Relaxed structures: P63/mmc V2AlC(10-10) on P63/mmc CrSb(10-10)

2 cells of V2AlC(10-10) on 3 of CrSb(10-10), with [1-210] along [0001]; the film is strained by −4.5% and −4.7% in the plane and +2.8% along its normal. The learned potential PET-MAD placed the film on the substrate, for up to three pairs of terminations. DFT then relaxed up to 6 Å on each side of the interface, with the rest of the substrate held and the rest of the film rigid, and the same atoms of each slab alone.

The interface (20 Al, 20 C, 24 Cr, 24 Sb and 40 V atoms), relaxed in r2SCAN+rVV10:
128
Lattice="0 5.5009 0 -12.4828 0 0 0 0 43.2" pbc="T T F"
Sb -8.322 1.375 7.596
Sb -4.161 1.375 7.596
Sb 0 1.375 7.596
Cr -10.402 0 8.797
Cr -6.241 0 8.797
Cr -2.08 0 8.797
Cr -10.402 2.751 8.797
Cr -6.241 2.751 8.797
Cr -2.08 2.751 8.797
Sb -8.322 4.126 9.998
Sb -4.161 4.126 9.998
Sb 0 4.126 9.998
Sb -10.402 1.375 11.199
Sb -6.241 1.375 11.199
Sb -2.08 1.375 11.199
Cr -8.322 0 12.4
Cr -4.161 0 12.4
Cr 0 0 12.4
Cr -8.322 2.751 12.4
Cr -4.161 2.751 12.4
Cr 0 2.751 12.4
Sb -10.402 4.126 13.601
Sb -6.241 4.126 13.601
Sb -2.08 4.126 13.601
Sb -8.322 1.375 14.803
Sb -4.161 1.375 14.803
Sb 0 1.375 14.803
Cr -10.402 0.003 15.99
Cr -6.242 0.002 15.992
Cr -2.081 0.003 15.99
Cr -10.402 2.747 15.99
Cr -6.242 2.748 15.992
Cr -2.081 2.747 15.99
Sb -8.32 4.126 17.179
Sb -4.163 4.125 17.179
Sb 0 4.125 17.171
Sb -10.372 1.375 18.392
Sb -6.242 1.375 18.404
Sb -2.112 1.375 18.392
Cr -8.256 0.024 19.601
Cr -4.228 0.024 19.602
Cr -0.001 0.02 19.588
Cr -8.256 2.726 19.602
Cr -4.229 2.727 19.6
Cr 0 2.729 19.588
Sb -10.323 4.127 20.585
Sb -2.162 4.124 20.584
Sb -6.242 4.126 20.909
Al -0.005 1.374 21.992
Al -0.003 4.125 22.254
V -10.323 0.015 22.97
V -2.167 0.015 22.968
V -10.324 2.734 22.967
V -2.169 2.734 22.969
C -9.134 1.374 23.656
C -3.358 1.375 23.656
C -9.172 4.125 23.715
C -3.32 4.125 23.714
Al -0.006 0.023 24.525
Al -0.004 2.725 24.524
V -8.212 2.751 24.679
V -4.282 2.752 24.678
V -8.21 5.498 24.678
V -4.28 5.498 24.679
V -10.405 1.373 25.424
V -2.086 1.375 25.424
V -10.42 4.125 25.433
V -2.072 4.125 25.433
Al -6.246 1.374 25.627
Al -6.246 4.125 25.62
C -9.341 2.75 26.341
C -3.151 2.751 26.341
C -9.341 5.498 26.341
C -3.15 5.499 26.342
Al -0.005 1.374 27.054
Al -0.005 4.124 27.059
V -8.263 1.374 27.244
V -4.228 1.374 27.244
V -8.263 4.124 27.246
V -4.229 4.125 27.247
V -10.47 2.748 28.008
V -2.021 2.75 28.009
V -10.471 5.499 28.009
V -2.021 5.5 28.009
Al -6.246 2.749 28.156
Al -6.246 5.5 28.156
C -9.367 1.373 28.916
C -3.125 1.375 28.916
C -9.367 4.123 28.916
C -3.125 4.125 28.916
Al -0.004 0.002 29.679
Al -0.004 2.753 29.679
V -8.273 2.749 29.799
V -4.22 2.749 29.8
V -8.273 5.5 29.799
V -4.22 5.499 29.8
V -10.49 1.372 30.57
V -2.002 1.374 30.57
V -10.49 4.122 30.57
V -2.002 4.125 30.57
Al -6.243 1.376 30.717
Al -6.243 4.126 30.717
C -3.061 0 31.469
C -9.431 2.748 31.469
C -3.061 2.75 31.469
C -9.431 5.498 31.469
Al -0.004 1.376 32.129
Al -0.004 4.127 32.129
V -8.34 1.373 32.37
V -4.151 1.375 32.374
V -8.34 4.123 32.37
V -4.151 4.125 32.374
V -10.582 2.748 33.113
V -1.908 2.748 33.113
V -10.582 5.498 33.113
V -1.908 5.498 33.113
Al -6.241 0.001 33.205
Al -6.241 2.752 33.205
C -9.612 1.374 34.106
C -2.874 1.374 34.11
C -9.612 4.124 34.106
C -2.874 4.125 34.11
V -8.395 2.749 34.696
V -4.094 2.749 34.698
V -8.395 5.499 34.696
V -4.094 5.5 34.698
Al -6.245 1.377 35.561
Al -6.245 4.127 35.561

The strained slab of P63/mmc V2AlC(10-10) alone (20 Al, 20 C and 40 V atoms), relaxed in r2SCAN+rVV10:
80
Lattice="0 5.5009 0 -12.4828 0 0 0 0 26.88" pbc="T T F"
Al -0.008 1.372 6.598
Al -0.008 4.123 6.598
V -10.412 2.748 7.596
V -2.086 2.748 7.597
V -10.412 5.498 7.596
V -2.086 5.498 7.597
C -9.177 1.372 8.175
C -3.322 1.373 8.175
C -9.177 4.123 8.175
C -3.321 4.123 8.175
Al -0.008 2.748 9.114
Al -0.008 5.498 9.114
V -8.227 2.747 9.187
V -4.272 2.748 9.187
V -8.227 5.498 9.187
V -4.272 5.498 9.187
V -10.403 1.372 9.966
V -2.096 1.372 9.967
V -10.403 4.122 9.966
V -2.096 4.123 9.967
Al -6.249 1.373 10.123
Al -6.249 4.123 10.123
C -9.319 2.747 10.87
C -3.18 2.748 10.87
C -9.319 5.498 10.87
C -3.18 5.498 10.87
Al -0.008 1.372 11.593
Al -0.008 4.123 11.593
V -8.254 1.372 11.771
V -4.245 1.372 11.771
V -8.254 4.122 11.771
V -4.245 4.123 11.771
V -10.463 2.747 12.529
V -2.035 2.748 12.53
V -10.463 5.497 12.529
V -2.035 5.498 12.53
Al -6.249 2.748 12.685
Al -6.25 5.498 12.685
C -9.37 1.371 13.44
C -3.129 1.373 13.441
C -9.37 4.122 13.44
C -3.129 4.123 13.441
Al -0.007 0 14.204
Al -0.007 2.751 14.204
V -8.276 2.747 14.323
V -4.224 2.747 14.325
V -8.276 5.498 14.323
V -4.224 5.497 14.325
V -10.494 1.37 15.095
V -2.006 1.373 15.095
V -10.494 4.121 15.095
V -2.006 4.123 15.095
Al -6.247 1.374 15.242
Al -6.247 4.125 15.242
C -9.434 2.746 15.993
C -3.064 2.748 15.994
C -9.434 5.497 15.993
C -3.064 5.499 15.994
Al -0.007 1.374 16.654
Al -0.007 4.125 16.654
V -8.344 1.371 16.895
V -4.154 1.373 16.899
V -8.344 4.122 16.895
V -4.154 4.123 16.899
V -10.586 2.746 17.637
V -1.912 2.746 17.638
V -10.586 5.497 17.637
V -1.912 5.497 17.638
Al -6.244 2.75 17.73
Al -6.244 5.5 17.73
C -9.616 1.372 18.631
C -2.877 1.372 18.634
C -9.616 4.122 18.631
C -2.877 4.123 18.634
V -8.398 2.747 19.22
V -4.098 2.748 19.223
V -8.398 5.497 19.22
V -4.098 5.498 19.223
Al -6.249 1.375 20.085
Al -6.249 4.125 20.085
